Relaxed structures from a DFT study of a Si dangling bond (backed by two Si and one Ge) near the interface of SiO2 on Si0.5Ge0.5(001) strained to Si

They can include metastable forms and reference structures, such as a clean host or a free molecule. Learned potentials proposed many of the starting structures, and made any amorphous part.

A reaction's end (FGe44H6O69Si89, net moment 1 μB), relaxed in r2SCAN:
209
Lattice="10.8886 0 0 0 10.8886 0 0.5626 0.159 30.5215" pbc="T T T"
O 2.87 8.161 0.134
O 8.373 2.656 0.258
Si 7.774 7.304 0.502
Si 4.413 4.164 0.608
Si 1.691 7.09 0.574
Si 3.975 9.287 0.62
Si 1.363 1.253 0.706
Si 7.273 1.543 0.782
Si 9.411 3.795 0.846
Si 9.174 9.201 0.774
Si 2.805 5.404 1.857
Ge 5.705 2.809 2.049
Si 8.234 5.471 2.036
Ge 0.145 8.247 1.955
Ge 5.661 8.163 1.951
Si 2.837 10.864 2.018
Ge 0.107 2.633 2.166
Si 8.271 10.855 2.158
Ge 4.194 6.775 3.315
Ge 4.221 1.388 3.367
Si 1.536 4.085 3.38
Ge 9.684 6.801 3.395
Si 1.495 9.548 3.433
Si 6.982 4.148 3.515
Si 6.881 9.528 3.48
Ge 9.621 1.294 3.576
Si 2.88 2.766 4.795
Ge 0.157 5.397 4.829
Si 2.862 8.174 4.767
Si 8.307 8.19 4.805
Si 8.309 2.765 4.888
Ge 5.523 5.439 4.859
Ge 0.143 10.812 4.932
Ge 5.529 10.885 4.871
Ge 1.544 1.381 6.229
Ge 1.546 6.808 6.219
Ge 6.967 6.823 6.228
Si 4.151 9.509 6.227
Ge 6.954 1.378 6.261
Si 4.175 4.08 6.257
Si 9.66 4.079 6.262
Si 9.61 9.485 6.279
Si 8.294 5.412 7.631
Ge 5.572 8.211 7.644
Si 2.835 10.855 7.638
Ge 0.153 2.744 7.67
Ge 5.575 2.766 7.667
Si 2.849 5.419 7.656
Ge 0.14 8.167 7.654
Si 8.285 10.859 7.658
Ge 4.172 1.357 9.03
Ge 9.639 6.769 9.045
Ge 9.628 1.35 9.072
Si 1.535 4.078 9.068
Si 6.977 4.093 9.065
Ge 4.194 6.807 9.065
Si 1.505 9.527 9.054
Si 6.941 9.545 9.066
Si 8.29 8.169 10.41
Si 2.878 2.744 10.46
Si 8.298 2.754 10.48
Ge 5.595 5.417 10.478
Ge 11.021 5.382 10.466
Si 2.848 8.208 10.461
Ge 11.018 10.843 10.485
Ge 5.544 10.89 10.46
Si 9.589 9.482 11.827
Ge 1.553 1.355 11.866
Ge 6.907 1.403 11.883
Si 4.215 4.071 11.877
Si 9.653 4.064 11.895
Ge 1.532 6.778 11.853
Ge 6.997 6.812 11.879
Si 4.162 9.57 11.867
Ge 10.951 8.114 13.217
Ge 5.578 8.243 13.21
Si 8.211 10.805 13.182
Ge 11.06 2.725 13.276
Si 2.902 5.412 13.263
Si 8.332 5.413 13.297
Si 2.857 10.886 13.333
Ge 5.555 2.794 13.382
Ge 9.594 1.245 14.514
Ge 4.261 6.847 14.633
Si 1.45 9.439 14.562
Si 1.585 4.074 14.661
Si 6.908 9.538 14.68
Ge 4.167 1.393 14.831
Si 7.013 4.145 14.754
Ge 9.636 6.776 14.769
Si 10.929 10.718 15.868
Si 8.367 2.656 15.979
Si 2.795 8.165 15.973
Ge 11.121 5.381 16.103
Ge 5.811 5.708 16.129
Si 8.263 8.236 16.087
Si 3.019 2.993 16.223
Ge 5.61 10.884 16.187
O 1.081 0.889 16.562
Si 10.077 3.6 17.258
Si 7.309 1.16 17.433
Si 4.229 4.597 17.366
Si 1.826 6.576 17.401
Si 3.97 9.598 17.365
Si 9.437 9.75 17.381
Si 0.806 1.992 17.719
O 2.298 2.648 17.714
Ge 6.944 7.179 17.778
O 3.064 5.63 17.916
O 8.407 10.924 17.924
H 3.055 10.548 18.057
O 5.01 3.963 18.646
H 9.654 3.987 18.616
O 6.803 1.999 18.739
O 1.113 7.207 18.721
O 9.995 8.955 18.707
Si 5.337 8.548 18.89
O 11.231 1.177 19.037
Si 6.321 3.398 19.397
O 7.546 4.471 19.418
O 9.6 6.402 19.462
Si 10.638 7.66 19.453
Si 8.016 6.021 19.654
O 5.94 9.841 19.729
O 4.757 7.517 20.035
Si 10.944 1.211 20.625
O 5.858 3.11 20.901
O 11.043 8.118 20.949
O 9.352 1.153 20.978
O 0.693 2.581 21.163
O 7.753 6.325 21.24
Si 5.655 10.394 21.232
O 0.724 10.754 21.249
O 4.671 0.781 21.3
O 3.274 2.951 21.544
Si 4.568 7.656 21.644
Si 4.737 2.334 21.762
O 7.061 10.869 21.842
O 1.601 4.954 21.879
Si 10.953 9.422 21.903
O 3.042 7.26 21.996
Si 8.613 0.247 22.115
Si 1.79 3.337 22.068
O 4.946 9.183 22.054
O 9.377 9.71 22.169
O 5.521 6.649 22.462
Si 7.024 6.105 22.679
Si 2.338 6.053 22.811
O 7.012 4.548 23.146
O 5.247 2.511 23.29
O 0.816 9.14 23.294
O 8.747 0.996 23.531
O 1.502 2.837 23.575
O 3.48 5.216 23.598
O 1.347 6.657 23.927
O 7.7 6.98 23.861
Si 6.233 3.5 24.12
H 1.937 3.262 24.321
Si 0.678 8.027 24.456
O 10.028 7.716 24.738
Si 8.132 1.221 25.001
O 7.243 2.576 24.978
Si 3.94 5.141 25.136
O 5.352 4.367 25.167
Si 8.586 7.211 25.196
O 7.24 10.811 25.425
O 2.762 4.277 25.846
O 4.08 6.622 25.751
O 1.368 8.561 25.796
O 9.391 1.438 25.994
O 8.702 5.797 25.993
O 7.987 8.366 26.168
O 5.472 8.856 26.207
H 2.822 10.571 26.314
Si 6.924 9.563 26.423
O 0.82 2.708 26.661
Si 4.582 7.67 26.884
Si 2.161 9.41 26.919
Si 10.212 2.246 27.121
Si 2.103 3.568 27.139
O 9.382 3.601 27.461
Si 9.023 5.188 27.461
O 3.286 8.395 27.541
O 3.229 2.614 27.794
O 5.42 4.15 27.92
O 6.971 10.179 27.925
O 10.318 6 28.041
O 5.437 6.808 27.958
O 1.111 9.938 28.036
O 1.717 4.704 28.209
O 5.461 1.452 28.261
O 10.412 1.211 28.358
O 7.702 5.393 28.369
Si 4.665 2.834 28.503
Si 6.106 5.477 28.593
Si 6.208 0.216 29.006
Si 0.617 5.537 29.049
Si 11.079 10.791 29.054
O 9.952 9.832 29.717
O 1.429 6.742 29.763
F 7.304 7.735 29.793
O 5.123 10.209 29.817
O 7.277 0.883 30.011
O 4.479 3.149 30.086
O 10.843 4.543 30.129
O 5.798 5.406 30.195
H 9.428 6.842 30.188
O 1.069 0.354 30.33
H 2.51 2.363 30.285

A reaction's end (FGe44H6O69Si89, net moment 1 μB), relaxed in r2SCAN:
209
Lattice="10.8886 0 0 0 10.8886 0 0.5626 0.159 30.5215" pbc="T T T"
O 2.865 8.152 0.14
O 8.381 2.656 0.252
Si 4.403 4.141 0.633
Si 1.694 7.073 0.584
Si 3.931 9.319 0.629
Si 1.31 1.246 0.719
Si 7.284 1.533 0.762
Si 9.449 3.772 0.837
Si 7.49 7.392 0.793
Si 9.165 9.121 0.764
Si 2.802 5.39 1.871
Si 8.293 5.486 1.973
Ge 0.149 8.224 1.969
Ge 5.604 8.235 1.974
Si 2.806 10.877 2.005
Ge 5.721 2.791 2.051
Si 8.281 10.825 2.131
Ge 0.099 2.635 2.191
Ge 4.192 6.761 3.321
Ge 4.211 1.388 3.362
Si 1.528 4.089 3.4
Ge 9.689 6.796 3.416
Si 1.49 9.552 3.436
Si 7.016 4.156 3.472
Si 6.876 9.562 3.5
Ge 9.615 1.269 3.574
Si 2.882 2.767 4.793
Ge 0.154 5.401 4.847
Ge 5.553 5.431 4.835
Si 2.868 8.174 4.755
Si 8.298 8.194 4.802
Si 8.314 2.767 4.865
Ge 0.142 10.806 4.936
Ge 5.523 10.904 4.882
Ge 1.546 1.382 6.229
Si 4.189 4.083 6.242
Ge 1.553 6.818 6.218
Ge 6.968 6.822 6.229
Si 4.15 9.509 6.227
Ge 6.955 1.398 6.258
Si 9.658 4.069 6.264
Si 9.607 9.484 6.28
Si 2.859 5.423 7.643
Si 8.295 5.409 7.627
Ge 5.572 8.212 7.64
Si 2.834 10.853 7.634
Si 8.283 10.866 7.65
Ge 0.156 2.743 7.67
Ge 5.577 2.775 7.667
Ge 0.142 8.17 7.652
Ge 4.175 1.357 9.024
Ge 9.643 6.766 9.041
Ge 9.629 1.349 9.07
Si 1.542 4.081 9.06
Si 6.978 4.097 9.068
Ge 4.196 6.808 9.063
Si 1.505 9.53 9.055
Si 6.944 9.548 9.06
Si 8.294 8.17 10.402
Si 2.882 2.745 10.453
Si 8.3 2.755 10.478
Ge 5.596 5.419 10.479
Ge 11.028 5.381 10.461
Si 2.849 8.209 10.457
Ge 11.018 10.844 10.484
Ge 5.547 10.891 10.455
Si 9.591 9.481 11.825
Ge 1.556 1.358 11.862
Ge 6.91 1.403 11.881
Si 4.216 4.071 11.875
Si 9.658 4.065 11.891
Ge 1.535 6.78 11.851
Ge 7.001 6.816 11.875
Si 4.165 9.571 11.864
Ge 10.954 8.115 13.216
Ge 5.582 8.246 13.208
Si 8.214 10.805 13.181
Ge 11.064 2.727 13.273
Si 2.905 5.413 13.261
Si 8.336 5.415 13.293
Si 2.86 10.888 13.329
Ge 5.557 2.793 13.381
Ge 9.599 1.245 14.511
Ge 4.265 6.848 14.63
Si 1.454 9.441 14.561
Si 1.588 4.075 14.661
Si 6.91 9.538 14.681
Ge 4.169 1.392 14.831
Si 7.017 4.146 14.75
Ge 9.638 6.776 14.768
Si 10.931 10.718 15.868
Si 8.371 2.656 15.975
Si 2.799 8.165 15.972
Ge 11.124 5.381 16.101
Ge 5.814 5.709 16.127
Si 8.264 8.235 16.088
Si 3.02 2.993 16.224
Ge 5.612 10.882 16.189
O 1.081 0.885 16.572
Si 10.079 3.6 17.256
Si 7.313 1.16 17.429
Si 4.232 4.597 17.363
Si 1.829 6.577 17.399
Si 3.973 9.594 17.37
Si 9.439 9.748 17.38
Si 0.806 1.994 17.723
O 2.299 2.649 17.715
Ge 6.945 7.179 17.781
O 3.068 5.631 17.914
O 8.411 10.924 17.923
H 3.057 10.545 18.06
O 5.016 3.966 18.643
H 9.654 3.99 18.612
O 6.809 2.001 18.735
O 1.118 7.206 18.721
O 10 8.957 18.706
Si 5.338 8.545 18.9
O 11.23 1.186 19.046
Si 6.326 3.399 19.393
O 7.551 4.471 19.421
O 9.605 6.407 19.47
Si 10.645 7.663 19.454
Si 8.021 6.022 19.654
O 5.938 9.842 19.737
O 4.765 7.517 20.053
Si 10.939 1.225 20.633
O 5.86 3.105 20.896
O 11.058 8.127 20.948
O 9.347 1.166 20.988
O 0.682 2.601 21.166
O 7.753 6.324 21.241
Si 5.648 10.403 21.235
O 4.657 0.786 21.297
O 0.717 10.769 21.262
O 3.269 2.973 21.516
Si 4.724 2.341 21.748
Si 4.576 7.661 21.662
O 7.051 10.89 21.846
O 1.594 4.967 21.913
Si 10.947 9.429 21.902
O 3.051 7.265 22.019
Si 8.608 0.246 22.113
Si 1.79 3.346 22.067
O 4.948 9.192 22.065
O 9.364 9.703 22.144
O 5.535 6.663 22.487
Si 7.034 6.097 22.681
Si 2.338 6.067 22.84
O 7.012 4.534 23.131
O 5.217 2.524 23.283
O 0.794 9.154 23.305
O 8.756 0.964 23.545
O 1.527 2.816 23.568
O 3.482 5.227 23.621
O 7.736 6.942 23.87
O 1.354 6.684 23.957
Si 6.226 3.493 24.106
H 1.99 3.213 24.313
Si 0.677 8.055 24.481
O 10.03 7.741 24.788
Si 8.112 1.197 25
O 7.223 2.55 24.956
O 5.374 4.372 25.166
Si 3.943 5.109 25.156
Si 8.594 7.195 25.218
O 7.216 10.784 25.416
O 2.788 4.179 25.822
O 4.049 6.571 25.82
O 1.373 8.609 25.813
O 9.345 1.434 26.017
O 8.746 5.792 26.027
O 7.933 8.327 26.178
O 5.435 8.836 26.2
Si 6.887 9.544 26.418
H 2.845 10.587 26.374
O 0.803 2.651 26.641
H 9.819 9.818 26.766
Si 4.565 7.654 26.911
Si 2.172 9.424 26.959
Si 10.198 2.216 27.135
Si 2.062 3.543 27.116
O 9.425 3.598 27.489
Si 8.993 5.164 27.5
O 3.276 8.384 27.571
O 3.133 2.6 27.87
O 5.267 4.171 27.93
O 6.921 10.174 27.917
O 5.447 6.831 27.998
O 1.63 4.764 28.074
O 1.154 9.941 28.111
O 10.191 6.025 28.212
O 5.412 1.464 28.262
O 7.613 5.256 28.318
O 10.39 1.175 28.37
Si 4.586 2.826 28.536
Si 6.044 5.449 28.597
Si 6.177 0.232 28.997
Si 0.599 5.523 29.054
Si 11.043 10.757 29.087
O 9.926 9.744 29.701
O 1.423 6.715 29.778
F 7.676 7.434 29.751
O 5.108 10.219 29.824
O 7.268 0.901 29.979
O 4.446 3.122 30.126
O 10.941 4.457 30.13
H 2.436 2.309 30.241
O 5.769 5.388 30.205
O 0.946 0.339 30.413

A reaction's end (FGe44H6O69Si89, net moment 1 μB), relaxed in r2SCAN:
209
Lattice="10.8886 0 0 0 10.8886 0 0.5626 0.159 30.5215" pbc="T T T"
O 2.855 8.141 0.129
O 8.375 2.643 0.258
Si 4.367 4.159 0.643
Si 1.685 7.069 0.589
Si 3.936 9.298 0.611
Si 1.297 1.201 0.703
Si 7.271 1.527 0.764
Si 9.439 3.762 0.847
Si 9.123 9.073 0.797
Si 7.511 7.303 0.857
Si 2.783 5.391 1.892
Ge 5.604 8.2 1.946
Ge 5.702 2.789 2.037
Si 8.312 5.452 2.043
Ge 0.14 8.208 1.974
Si 2.806 10.85 1.993
Si 8.262 10.812 2.128
Ge 0.113 2.62 2.17
Ge 4.194 6.751 3.324
Ge 4.207 1.372 3.353
Si 1.526 4.067 3.409
Ge 9.713 6.772 3.444
Si 1.488 9.537 3.435
Si 7.003 4.124 3.492
Si 6.867 9.529 3.484
Ge 9.623 1.251 3.556
Si 2.884 2.746 4.793
Ge 5.547 5.417 4.842
Si 2.869 8.164 4.756
Si 8.298 8.173 4.796
Si 8.318 2.738 4.865
Ge 0.174 5.378 4.872
Ge 0.14 10.794 4.932
Ge 5.524 10.886 4.869
Ge 1.542 1.368 6.23
Si 4.186 4.066 6.246
Ge 1.568 6.803 6.231
Ge 6.968 6.809 6.229
Si 4.15 9.501 6.225
Ge 6.957 1.374 6.256
Si 9.656 4.051 6.266
Si 9.604 9.468 6.274
Si 8.294 5.394 7.627
Ge 0.141 8.156 7.648
Ge 5.571 8.201 7.638
Si 2.833 10.842 7.634
Ge 0.154 2.729 7.672
Ge 5.581 2.759 7.664
Si 2.867 5.407 7.654
Si 8.284 10.848 7.651
Ge 4.175 1.346 9.022
Ge 9.642 6.754 9.038
Ge 9.628 1.335 9.071
Si 1.54 4.069 9.062
Si 6.978 4.084 9.067
Ge 4.202 6.797 9.067
Si 1.503 9.517 9.053
Si 6.943 9.534 9.06
Si 8.294 8.158 10.402
Si 2.882 2.734 10.453
Si 8.3 2.744 10.476
Ge 5.599 5.409 10.481
Ge 11.026 5.372 10.461
Si 2.849 8.198 10.455
Ge 11.019 10.832 10.484
Ge 5.547 10.881 10.454
Ge 1.534 6.771 11.849
Si 9.59 9.471 11.824
Ge 1.555 1.349 11.861
Ge 6.908 1.395 11.879
Si 4.215 4.063 11.874
Si 9.656 4.056 11.89
Ge 7.002 6.806 11.878
Si 4.163 9.562 11.861
Ge 10.953 8.107 13.215
Ge 5.579 8.238 13.205
Si 8.214 10.798 13.178
Ge 11.063 2.72 13.272
Si 2.902 5.405 13.259
Si 8.336 5.406 13.294
Si 2.859 10.88 13.328
Ge 5.557 2.787 13.379
Ge 9.596 1.241 14.51
Ge 4.26 6.843 14.627
Si 1.451 9.435 14.56
Si 1.584 4.07 14.66
Si 6.908 9.534 14.675
Ge 4.167 1.388 14.827
Si 7.014 4.141 14.751
Ge 9.638 6.77 14.767
Si 10.93 10.713 15.866
Si 8.369 2.651 15.976
Si 2.796 8.16 15.972
Ge 11.123 5.378 16.103
Ge 5.809 5.706 16.122
Si 8.263 8.232 16.079
Si 3.018 2.988 16.22
Ge 5.611 10.88 16.183
O 1.08 0.877 16.574
Si 10.079 3.595 17.256
Si 7.31 1.156 17.429
Si 4.228 4.594 17.36
Si 1.826 6.574 17.403
Si 3.97 9.595 17.364
Si 9.435 9.745 17.374
Si 0.806 1.989 17.723
O 2.299 2.644 17.712
Ge 6.939 7.183 17.768
O 3.065 5.626 17.916
O 8.408 10.92 17.92
H 3.055 10.548 18.052
O 5.011 3.957 18.637
H 9.659 3.981 18.614
O 6.805 1.994 18.737
O 1.116 7.205 18.726
O 9.997 8.954 18.699
Si 5.341 8.557 18.892
O 11.23 1.187 19.05
Si 6.325 3.398 19.386
O 7.551 4.47 19.395
O 9.599 6.404 19.458
Si 10.638 7.661 19.451
Si 8.014 6.023 19.63
O 5.94 9.856 19.726
O 4.769 7.53 20.047
Si 10.938 1.229 20.637
O 5.867 3.124 20.895
O 11.035 8.127 20.948
O 9.345 1.181 20.992
O 0.69 2.601 21.169
O 7.728 6.33 21.21
Si 5.641 10.427 21.22
O 4.652 0.811 21.276
O 0.705 10.767 21.266
O 3.274 2.997 21.517
Si 4.728 2.361 21.744
Si 4.57 7.688 21.652
O 7.041 10.913 21.839
O 1.593 4.977 21.916
Si 10.924 9.43 21.902
O 3.046 7.277 22
O 4.923 9.225 22.048
Si 8.597 0.264 22.115
Si 1.792 3.356 22.069
O 9.344 9.716 22.144
O 5.537 6.715 22.494
Si 7.027 6.124 22.662
Si 2.346 6.079 22.832
O 6.972 4.569 23.122
O 5.22 2.532 23.281
O 0.76 9.149 23.308
O 8.744 0.983 23.548
O 1.534 2.826 23.57
O 3.495 5.251 23.618
O 7.779 6.954 23.826
O 1.38 6.697 23.96
Si 6.207 3.525 24.104
H 1.979 3.245 24.315
Si 0.683 8.053 24.488
O 10.064 7.681 24.84
O 7.244 2.622 24.945
Si 8.082 1.241 24.992
O 5.34 4.37 25.181
Si 3.92 5.126 25.163
Si 8.576 7.235 25.203
O 7.109 10.881 25.383
O 2.735 4.213 25.811
O 4.036 6.578 25.85
O 1.392 8.642 25.799
O 9.31 1.426 26.033
O 7.932 8.474 26.014
O 8.619 5.864 26.082
O 5.406 8.855 26.211
Si 6.843 9.61 26.367
H 2.831 10.623 26.445
O 0.758 2.68 26.685
Si 4.55 7.67 26.933
Si 2.153 9.438 26.977
Si 2.046 3.555 27.118
Si 10.143 2.237 27.15
O 9.346 3.616 27.476
Si 8.959 5.205 27.525
O 3.255 8.396 27.594
O 3.151 2.61 27.818
O 5.301 4.187 27.945
O 6.91 10.24 27.867
O 5.45 6.857 28.017
O 1.673 4.75 28.128
O 10.24 6.004 28.149
O 1.076 9.929 28.096
O 5.4 1.492 28.299
O 10.336 1.174 28.38
O 7.632 5.328 28.44
Si 4.576 2.856 28.537
Si 6.041 5.476 28.629
F 8.329 7.992 28.604
H 8.928 8.685 28.857
Si 6.168 0.242 28.991
Si 0.601 5.516 29.057
Si 10.998 10.759 29.09
O 9.875 9.71 29.692
O 1.406 6.717 29.788
O 5.113 10.198 29.803
O 7.271 0.88 29.981
O 4.377 3.172 30.118
O 10.896 4.47 30.125
H 2.422 2.196 30.166
O 5.721 5.423 30.227
O 0.873 0.3 30.44

A reaction's end (FGe44H6O69Si89, net moment 1 μB), relaxed in r2SCAN:
209
Lattice="10.8886 0 0 0 10.8886 0 0.5626 0.159 30.5215" pbc="T T T"
O 8.335 2.551 0.225
Si 3.709 9.43 0.25
Si 1.606 7.086 0.544
Si 4.405 4.165 0.614
H 4.983 8.738 0.594
Si 1.356 1.223 0.727
Si 7.193 1.476 0.759
Si 9.429 3.655 0.796
Si 7.595 7.321 0.814
Si 9.176 9.114 0.779
Si 2.789 5.413 1.824
Si 8.344 5.405 1.958
Ge 0.139 8.216 2.003
Si 2.843 10.815 1.976
Ge 5.706 2.802 2.05
Si 8.257 10.801 2.13
Ge 0.111 2.587 2.176
Ge 5.931 7.981 2.312
Ge 4.229 1.354 3.342
Ge 4.171 6.709 3.349
Si 1.537 4.076 3.37
Ge 9.693 6.762 3.427
Si 1.521 9.525 3.435
Si 7.03 4.134 3.474
Ge 9.617 1.239 3.566
Si 6.989 9.565 3.634
Si 2.893 2.741 4.769
Ge 0.18 5.378 4.846
Si 2.887 8.161 4.773
Si 8.327 2.743 4.867
Ge 5.565 5.392 4.856
Si 8.377 8.165 4.882
Ge 0.161 10.784 4.928
Ge 5.54 10.904 4.904
Ge 1.558 1.367 6.222
Ge 1.583 6.787 6.228
Ge 6.981 6.8 6.243
Si 4.174 9.495 6.24
Ge 6.984 1.381 6.28
Si 4.208 4.032 6.253
Si 9.676 4.05 6.262
Si 9.684 9.456 6.334
Si 2.888 5.389 7.648
Si 8.314 5.387 7.633
Si 2.851 10.841 7.636
Ge 0.173 2.726 7.67
Ge 5.603 2.748 7.69
Ge 0.206 8.142 7.692
Ge 5.593 8.195 7.653
Si 8.319 10.842 7.662
Ge 4.195 1.332 9.035
Ge 9.666 6.745 9.046
Ge 9.653 1.334 9.08
Si 1.561 4.06 9.065
Si 7.002 4.08 9.081
Ge 4.217 6.786 9.07
Si 1.55 9.514 9.081
Si 6.969 9.53 9.068
Si 8.318 8.151 10.408
Si 2.902 2.726 10.459
Si 8.324 2.738 10.489
Ge 5.62 5.405 10.487
Ge 11.049 5.361 10.468
Si 2.885 8.19 10.477
Ge 11.043 10.828 10.492
Ge 5.569 10.869 10.465
Si 9.611 9.466 11.829
Ge 1.578 1.342 11.87
Ge 6.928 1.388 11.887
Si 9.681 4.049 11.901
Si 4.236 4.056 11.878
Ge 1.554 6.764 11.857
Ge 7.024 6.801 11.884
Si 4.195 9.552 11.881
Ge 10.971 8.101 13.22
Ge 5.608 8.229 13.222
Si 8.233 10.789 13.184
Ge 11.086 2.711 13.281
Si 2.924 5.397 13.265
Si 8.357 5.4 13.3
Si 2.882 10.872 13.336
Ge 5.576 2.781 13.384
Ge 9.616 1.232 14.512
Ge 4.283 6.833 14.636
Si 1.471 9.427 14.564
Si 1.607 4.062 14.666
Si 6.932 9.527 14.689
Ge 4.188 1.383 14.834
Si 7.034 4.134 14.755
Ge 9.655 6.766 14.774
Si 10.948 10.707 15.869
Si 8.389 2.644 15.975
Si 2.814 8.152 15.974
Ge 11.142 5.372 16.103
Ge 5.831 5.696 16.133
Si 8.281 8.223 16.097
Si 3.039 2.981 16.228
Ge 5.632 10.876 16.189
O 1.097 0.881 16.564
Si 10.093 3.594 17.256
Si 7.332 1.153 17.433
Si 4.249 4.587 17.369
Si 1.845 6.565 17.404
Si 3.984 9.593 17.36
Si 9.456 9.741 17.382
Si 0.82 1.987 17.717
O 2.315 2.637 17.718
Ge 6.952 7.174 17.787
O 3.083 5.619 17.919
O 8.428 10.915 17.926
H 3.067 10.544 18.047
H 9.663 3.982 18.611
O 6.831 1.998 18.737
O 5.032 3.957 18.65
O 1.129 7.191 18.726
O 10.017 8.948 18.707
Si 5.338 8.544 18.893
O 11.236 1.175 19.035
Si 6.344 3.393 19.398
O 7.564 4.469 19.435
O 9.611 6.4 19.475
Si 10.655 7.653 19.455
Si 8.027 6.023 19.663
O 5.94 9.838 19.732
O 4.738 7.524 20.039
Si 10.942 1.223 20.62
O 5.877 3.093 20.899
O 11.062 8.12 20.948
O 9.348 1.171 20.971
O 0.692 2.597 21.149
O 7.753 6.338 21.247
Si 5.645 10.402 21.228
O 4.652 0.783 21.29
O 0.716 10.767 21.252
O 3.279 2.977 21.506
Si 4.554 7.666 21.648
Si 4.73 2.337 21.744
O 7.046 10.896 21.836
O 1.6 4.964 21.895
Si 10.94 9.43 21.889
O 3.03 7.276 22.015
Si 8.605 0.252 22.095
Si 1.797 3.345 22.053
O 4.942 9.191 22.057
O 9.356 9.706 22.12
O 5.51 6.654 22.459
Si 7.012 6.115 22.679
Si 2.322 6.07 22.831
O 6.999 4.555 23.135
O 5.22 2.521 23.279
O 0.775 9.158 23.297
O 8.756 0.974 23.525
O 1.533 2.814 23.553
O 3.467 5.25 23.63
O 1.309 6.675 23.928
O 7.675 6.985 23.874
Si 6.219 3.502 24.1
H 1.99 3.217 24.299
Si 0.638 8.045 24.457
O 9.989 7.744 24.761
O 7.237 2.572 24.941
Si 8.104 1.207 24.976
O 5.351 4.36 25.164
Si 3.925 5.108 25.164
Si 8.549 7.231 25.214
O 7.185 10.807 25.376
O 2.757 4.176 25.808
O 4.039 6.562 25.847
O 1.335 8.586 25.79
O 9.333 1.4 26.007
O 8.682 5.819 26.014
O 5.405 8.853 26.124
O 7.925 8.382 26.182
H 2.765 10.616 26.301
Si 6.843 9.576 26.382
O 0.763 2.654 26.652
Si 4.537 7.701 26.884
Si 2.117 9.448 26.907
Si 10.153 2.215 27.127
Si 2.025 3.554 27.107
O 9.347 3.59 27.44
Si 8.919 5.16 27.474
O 3.246 8.439 27.524
O 3.108 2.63 27.874
O 5.119 4.356 27.899
O 6.811 10.227 27.877
O 1.583 4.788 28.042
O 5.439 6.965 28.02
O 1.07 9.956 28.034
O 5.535 1.689 28.099
O 10.113 5.998 28.209
O 7.54 5.269 28.293
O 10.333 1.186 28.375
Si 4.578 2.939 28.473
Si 5.989 5.554 28.597
Si 6.035 0.349 28.876
Si 11.403 5.469 29.039
Si 11.032 10.779 29.07
O 4.695 10.515 29.478
O 9.938 9.769 29.727
O 1.28 6.658 29.815
F 7.607 7.452 29.817
O 7.054 0.821 30.043
O 10.876 4.33 30.05
O 4.505 3.145 30.081
O 5.744 5.449 30.207
O 1.019 0.36 30.339
H 2.535 2.324 30.318
O 3.195 8.388 30.461
